Relaxed crystal structures

RbInH2 (Cmcm), relaxed in r2SCAN+rVV10:
{"group": "Cmcm", "cell": {"a": 5.72, "b": 12.76, "c": 5.044}, "sites": [["Rb", "4c", 0, 0.149, 0.25], ["In", "4c", 0, 0.4481, 0.25], ["H", "8g", 0.2402, 0.3539, 0.25]]}

RbInTe (Cmcm), relaxed in r2SCAN+rVV10:
{"group": "Cmcm", "cell": {"a": 4.456, "b": 19.05, "c": 5.453}, "sites": [["Rb", "4c", 0, 0.1737, 0.25], ["In", "4c", 0, 0.9717, 0.25], ["Te", "4c", 0, 0.3692, 0.25]]}

RbInTe (P63mc), relaxed in r2SCAN+rVV10:
{"group": "P6_3mc", "cell": {"a": 4.525, "c": 13.63}, "sites": [["Rb", "2a", 0, 0, 0], ["Te", "2b", "1/3", "2/3", 0.1805], ["In", "2b", "1/3", "2/3", 0.7938]]}

RbInO (C2/m), relaxed in r2SCAN+rVV10:
{"group": "C2/m", "cell": {"a": 13.626, "b": 3.505, "c": 6.39, "beta": 106.61}, "sites": [["Rb", "4i", 0.117, 0, 0.339], ["In", "4i", 0.3494, 0, 0.1455], ["O", "4i", 0.249, 0, 0.8063]]}

Rb4In2Te5 (P-1), relaxed in r2SCAN+rVV10:
{"group": "P-1", "cell": {"a": 8.251, "b": 10.264, "c": 11.966, "alpha": 74.39, "beta": 70.59, "gamma": 87.5}, "sites": [["Rb", "2i", 0.0115, 0.291, 0.405], ["Rb", "2i", 0.059, 0.6752, 0.0478], ["Rb", "2i", 0.2887, 0.961, 0.1612], ["Rb", "2i", 0.3849, 0.3127, 0.587], ["In", "2i", 0.3734, 0.9093, 0.6711], ["In", "2i", 0.4654, 0.503, 0.1592], ["Te", "2i", 0.2163, 0.0234, 0.8578], ["Te", "2i", 0.2287, 0.611, 0.326], ["Te", "2i", 0.2736, 0.0213, 0.4584], ["Te", "2i", 0.295, 0.6249, 0.7333], ["Te", "2i", 0.3243, 0.3264, 0.0677]]}
